Relaxed structures from a DFT study of SiH2OC(CH3)(CHC(CH3)(O)) adsorbed on Ru(0001)

They can include metastable forms and reference structures, such as a clean host or a free molecule. Learned potentials proposed many of the starting structures, and made any amorphous part.

A slab (C5H9O2Ru64Si), relaxed in rev-vdW-DF2 with the first 32 atoms held:
81
Lattice="10.8425 0 0 -5.4212 9.3898 0 0 0 25" pbc="T T F"
Ru 0 1.565 6
Ru 2.711 1.565 6
Ru 5.421 1.565 6
Ru 8.132 1.565 6
Ru -1.355 3.912 6
Ru 1.355 3.912 6
Ru 4.066 3.912 6
Ru 6.777 3.912 6
Ru -2.711 6.26 6
Ru 0 6.26 6
Ru 2.711 6.26 6
Ru 5.421 6.26 6
Ru -4.066 8.607 6
Ru -1.355 8.607 6
Ru 1.355 8.607 6
Ru 4.066 8.607 6
Ru 1.355 0.783 8.138
Ru 4.066 0.783 8.138
Ru 6.777 0.783 8.138
Ru 9.487 0.783 8.138
Ru 0 3.13 8.138
Ru 2.711 3.13 8.138
Ru 5.421 3.13 8.138
Ru 8.132 3.13 8.138
Ru -1.355 5.477 8.138
Ru 1.355 5.477 8.138
Ru 4.066 5.477 8.138
Ru 6.777 5.477 8.138
Ru -2.711 7.825 8.138
Ru 0 7.825 8.138
Ru 2.711 7.825 8.138
Ru 5.421 7.825 8.138
Ru -2.713 6.254 10.246
Ru 2.716 6.25 10.241
Ru 5.41 6.259 10.24
Ru 0.017 1.568 10.266
Ru 2.72 1.565 10.276
Ru 5.423 1.568 10.274
Ru 8.135 1.566 10.271
Ru -1.342 3.911 10.272
Ru 1.357 3.91 10.277
Ru 4.077 3.902 10.265
Ru 6.793 3.91 10.27
Ru 0.006 6.253 10.271
Ru -4.07 8.604 10.283
Ru -1.345 8.616 10.264
Ru 1.368 8.608 10.257
Ru 4.082 8.598 10.277
Ru 1.383 0.816 12.335
Ru 4.086 0.799 12.321
Ru 6.755 0.797 12.323
Ru 2.72 3.147 12.332
Ru 5.42 3.116 12.325
Ru 8.125 3.125 12.322
Ru 0.025 3.155 12.331
Ru 1.37 5.487 12.327
Ru 4.035 5.466 12.313
Ru -2.661 7.805 12.316
Ru 0.05 7.855 12.312
Ru 9.496 0.838 12.413
Ru -1.362 5.518 12.373
Ru 6.754 5.453 12.372
Ru 2.69 7.805 12.361
Ru 5.478 7.837 12.442
H 9.539 1.137 14.08
O -2.255 6.616 14.084
Si 3.382 8.891 14.348
C -3.397 5.882 14.382
C 6.157 6.548 14.479
C 5.852 7.973 14.589
H 1.226 0.602 14.776
H 5.363 5.911 14.882
H -2.94 8.706 14.873
H -2.3 4.111 14.961
C -3.975 8.959 15.128
C 7.705 4.729 15.325
O 4.622 8.202 15.252
H 6.815 4.094 15.43
H 2.47 9.336 15.449
H -4.073 8.99 16.229
H -2.861 5.123 16.319

A slab (C5H9O2Ru64Si), relaxed in rev-vdW-DF2 with the first 32 atoms held:
81
Lattice="10.8425 0 0 -5.4212 9.3898 0 0 0 25" pbc="T T F"
Ru 0 1.565 6
Ru 2.711 1.565 6
Ru 5.421 1.565 6
Ru 8.132 1.565 6
Ru -1.355 3.912 6
Ru 1.355 3.912 6
Ru 4.066 3.912 6
Ru 6.777 3.912 6
Ru -2.711 6.26 6
Ru 0 6.26 6
Ru 2.711 6.26 6
Ru 5.421 6.26 6
Ru -4.066 8.607 6
Ru -1.355 8.607 6
Ru 1.355 8.607 6
Ru 4.066 8.607 6
Ru 1.355 0.783 8.138
Ru 4.066 0.783 8.138
Ru 6.777 0.783 8.138
Ru 9.487 0.783 8.138
Ru 0 3.13 8.138
Ru 2.711 3.13 8.138
Ru 5.421 3.13 8.138
Ru 8.132 3.13 8.138
Ru -1.355 5.477 8.138
Ru 1.355 5.477 8.138
Ru 4.066 5.477 8.138
Ru 6.777 5.477 8.138
Ru -2.711 7.825 8.138
Ru 0 7.825 8.138
Ru 2.711 7.825 8.138
Ru 5.421 7.825 8.138
Ru -2.701 6.251 10.247
Ru 0.005 1.569 10.273
Ru 2.686 1.562 10.258
Ru 5.441 1.569 10.259
Ru 8.13 1.56 10.264
Ru -1.347 3.904 10.276
Ru 1.364 3.917 10.28
Ru 4.075 3.908 10.266
Ru 6.786 3.907 10.283
Ru -0.001 6.245 10.272
Ru 2.721 6.26 10.267
Ru 5.429 6.255 10.267
Ru -4.051 8.607 10.262
Ru -1.363 8.595 10.255
Ru 1.371 8.608 10.266
Ru 4.075 8.611 10.264
Ru 1.358 0.804 12.324
Ru 9.492 0.802 12.344
Ru 8.115 3.147 12.331
Ru 0.027 3.156 12.326
Ru 2.692 3.154 12.32
Ru 5.448 3.163 12.33
Ru -1.369 5.446 12.335
Ru 4.078 5.438 12.319
Ru 1.359 5.457 12.321
Ru 6.792 5.482 12.328
Ru 0.016 7.809 12.327
Ru 5.465 7.801 12.337
Ru 6.75 0.745 12.399
Ru 4.057 0.871 12.362
Ru -2.71 7.801 12.392
Ru 2.736 7.818 12.373
H 4.087 1.169 14.033
Si -1.616 8.801 14.247
O 9.477 0.61 14.387
C 1.211 9.236 14.423
H 5.729 7.838 14.474
O 0.053 8.315 14.469
C 2.371 8.29 14.502
C 3.72 8.737 14.563
H 2.158 7.338 15.004
C 4.801 7.848 15.115
H 4.471 6.815 15.278
C 6.558 0.862 15.547
H 5.683 1.52 15.454
H 7.462 1.485 15.529
H -2.12 8.982 15.649
H 5.163 8.29 16.06
H 6.508 0.337 16.521

A slab (C5H9O2Ru64Si), relaxed in rev-vdW-DF2 with the first 32 atoms held:
81
Lattice="10.8425 0 0 -5.4212 9.3898 0 0 0 25" pbc="T T F"
Ru 0 1.565 6
Ru 2.711 1.565 6
Ru 5.421 1.565 6
Ru 8.132 1.565 6
Ru -1.355 3.912 6
Ru 1.355 3.912 6
Ru 4.066 3.912 6
Ru 6.777 3.912 6
Ru -2.711 6.26 6
Ru 0 6.26 6
Ru 2.711 6.26 6
Ru 5.421 6.26 6
Ru -4.066 8.607 6
Ru -1.355 8.607 6
Ru 1.355 8.607 6
Ru 4.066 8.607 6
Ru 1.355 0.783 8.138
Ru 4.066 0.783 8.138
Ru 6.777 0.783 8.138
Ru 9.487 0.783 8.138
Ru 0 3.13 8.138
Ru 2.711 3.13 8.138
Ru 5.421 3.13 8.138
Ru 8.132 3.13 8.138
Ru -1.355 5.477 8.138
Ru 1.355 5.477 8.138
Ru 4.066 5.477 8.138
Ru 6.777 5.477 8.138
Ru -2.711 7.825 8.138
Ru 0 7.825 8.138
Ru 2.711 7.825 8.138
Ru 5.421 7.825 8.138
Ru 5.436 6.257 10.236
Ru -4.063 8.612 10.231
Ru 0.006 1.565 10.288
Ru 2.715 1.563 10.269
Ru 5.435 1.564 10.28
Ru 8.139 1.556 10.281
Ru -1.351 3.902 10.256
Ru 1.36 3.914 10.264
Ru 4.071 3.889 10.263
Ru 6.791 3.925 10.264
Ru -2.716 6.262 10.258
Ru 0.014 6.26 10.266
Ru 2.698 6.255 10.283
Ru -1.337 8.601 10.257
Ru 1.365 8.601 10.275
Ru 4.07 8.599 10.276
Ru 1.376 0.781 12.322
Ru 4.065 0.78 12.328
Ru 6.765 0.789 12.321
Ru 9.503 0.813 12.331
Ru 0.015 3.123 12.333
Ru 2.701 3.115 12.325
Ru 5.432 3.095 12.327
Ru 8.135 3.106 12.324
Ru 4.037 5.436 12.322
Ru 1.355 5.457 12.331
Ru 0.016 7.841 12.329
Ru -2.688 7.873 12.341
Ru -1.339 5.449 12.421
Ru 6.746 5.459 12.402
Ru 2.729 7.826 12.393
Ru 5.436 7.832 12.373
H -1.278 5.167 14.095
H 4.209 5.681 14.214
C 5.144 6.365 14.152
Si -2.108 6.748 14.343
O 3.379 7.976 14.328
C 6.354 5.588 14.536
C 4.693 7.729 14.486
H 5.296 3.68 14.755
C 6.089 4.274 15.249
O -3.468 6.271 15.222
H 7.006 3.67 15.287
H 10.532 0.25 15.357
H -1.235 7.218 15.462
C 5.355 8.582 15.536
H -4.401 8.45 15.552
H 5.76 4.474 16.287
H 4.952 8.301 16.525

A slab (C5H9O2Ru64Si), relaxed in rev-vdW-DF2 with the first 32 atoms held:
81
Lattice="10.8425 0 0 -5.4212 9.3898 0 0 0 25" pbc="T T F"
Ru 0 1.565 6
Ru 2.711 1.565 6
Ru 5.421 1.565 6
Ru 8.132 1.565 6
Ru -1.355 3.912 6
Ru 1.355 3.912 6
Ru 4.066 3.912 6
Ru 6.777 3.912 6
Ru -2.711 6.26 6
Ru 0 6.26 6
Ru 2.711 6.26 6
Ru 5.421 6.26 6
Ru -4.066 8.607 6
Ru -1.355 8.607 6
Ru 1.355 8.607 6
Ru 4.066 8.607 6
Ru 1.355 0.783 8.138
Ru 4.066 0.783 8.138
Ru 6.777 0.783 8.138
Ru 9.487 0.783 8.138
Ru 0 3.13 8.138
Ru 2.711 3.13 8.138
Ru 5.421 3.13 8.138
Ru 8.132 3.13 8.138
Ru -1.355 5.477 8.138
Ru 1.355 5.477 8.138
Ru 4.066 5.477 8.138
Ru 6.777 5.477 8.138
Ru -2.711 7.825 8.138
Ru 0 7.825 8.138
Ru 2.711 7.825 8.138
Ru 5.421 7.825 8.138
Ru 2.724 1.568 10.235
Ru -4.064 8.604 10.243
Ru 0.014 1.56 10.257
Ru 5.435 1.563 10.284
Ru 8.129 1.564 10.259
Ru -1.352 3.899 10.275
Ru 1.362 3.903 10.268
Ru 4.074 3.905 10.281
Ru 6.786 3.917 10.283
Ru 5.431 6.249 10.261
Ru -2.709 6.256 10.265
Ru 0.001 6.255 10.268
Ru 2.709 6.257 10.271
Ru -1.343 8.612 10.267
Ru 1.358 8.596 10.285
Ru 4.074 8.606 10.254
Ru 1.353 0.796 12.339
Ru 4.077 0.81 12.32
Ru 6.754 0.784 12.332
Ru 2.697 3.115 12.331
Ru 5.424 3.105 12.333
Ru 8.126 3.122 12.327
Ru 0.015 3.151 12.336
Ru -1.332 5.433 12.323
Ru 4.033 5.44 12.326
Ru 1.336 5.456 12.318
Ru -2.696 7.838 12.341
Ru 0.017 7.835 12.325
Ru 2.679 7.813 12.323
Ru 5.39 7.768 12.338
Ru 9.463 0.79 12.415
Ru 6.792 5.487 12.429
H 9.232 0.761 14.101
Si 0.157 0.511 14.368
C 5.322 7.268 14.432
O -2.588 7.62 14.369
H 3.703 5.755 14.477
C 6.352 6.179 14.549
C -3.099 6.447 14.664
H 3.146 7.463 14.699
H -1.205 5.412 14.881
C 3.973 6.754 14.908
H 6.021 5.263 15.054
O 5.613 8.444 15.198
C -2.184 5.501 15.394
H 0.216 1.474 15.513
H 8.222 4.501 15.516
H 3.995 6.6 16.006
H -1.976 5.936 16.387

A slab (C5H9O2Ru64Si), relaxed in rev-vdW-DF2 with the first 32 atoms held:
81
Lattice="10.8425 0 0 -5.4212 9.3898 0 0 0 25" pbc="T T F"
Ru 0 1.565 6
Ru 2.711 1.565 6
Ru 5.421 1.565 6
Ru 8.132 1.565 6
Ru -1.355 3.912 6
Ru 1.355 3.912 6
Ru 4.066 3.912 6
Ru 6.777 3.912 6
Ru -2.711 6.26 6
Ru 0 6.26 6
Ru 2.711 6.26 6
Ru 5.421 6.26 6
Ru -4.066 8.607 6
Ru -1.355 8.607 6
Ru 1.355 8.607 6
Ru 4.066 8.607 6
Ru 1.355 0.783 8.138
Ru 4.066 0.783 8.138
Ru 6.777 0.783 8.138
Ru 9.487 0.783 8.138
Ru 0 3.13 8.138
Ru 2.711 3.13 8.138
Ru 5.421 3.13 8.138
Ru 8.132 3.13 8.138
Ru -1.355 5.477 8.138
Ru 1.355 5.477 8.138
Ru 4.066 5.477 8.138
Ru 6.777 5.477 8.138
Ru -2.711 7.825 8.138
Ru 0 7.825 8.138
Ru 2.711 7.825 8.138
Ru 5.421 7.825 8.138
Ru 0.007 6.256 10.243
Ru 2.712 6.255 10.25
Ru 0.006 1.566 10.279
Ru 2.716 1.57 10.272
Ru 5.423 1.57 10.268
Ru 8.145 1.565 10.257
Ru -1.353 3.911 10.271
Ru 1.361 3.901 10.263
Ru 4.081 3.914 10.28
Ru 6.784 3.906 10.26
Ru -2.696 6.259 10.263
Ru 5.419 6.259 10.265
Ru -4.056 8.607 10.265
Ru -1.344 8.608 10.252
Ru 1.381 8.592 10.282
Ru 4.05 8.601 10.278
Ru 1.371 0.791 12.319
Ru 4.04 0.793 12.329
Ru 9.512 0.81 12.327
Ru -0.004 3.115 12.318
Ru 2.723 3.103 12.32
Ru 5.412 3.168 12.33
Ru 8.148 3.159 12.331
Ru -1.381 5.496 12.319
Ru 1.328 5.471 12.34
Ru 6.792 5.476 12.32
Ru -2.7 7.825 12.325
Ru 5.481 7.847 12.303
Ru 6.78 0.838 12.408
Ru 4.086 5.488 12.35
Ru -0.039 7.824 12.352
Ru 2.798 7.831 12.544
H 6.804 1.158 14.072
Si 0.54 8.967 14.34
C 3.405 6.684 14.372
O 1.44 5.331 14.46
C 2.986 8.106 14.64
H 4.463 6.56 14.66
H 5.042 8.794 14.896
C 2.534 5.663 14.973
H 9.219 0.679 15.066
O 1.763 8.283 15.297
C 4.028 9.007 15.267
H 5.044 0.065 15.42
H 3.942 4.616 16.187
C 2.94 5.065 16.282
H 4.008 8.871 16.365
H 2.219 4.303 16.598
H 3.008 5.86 17.043
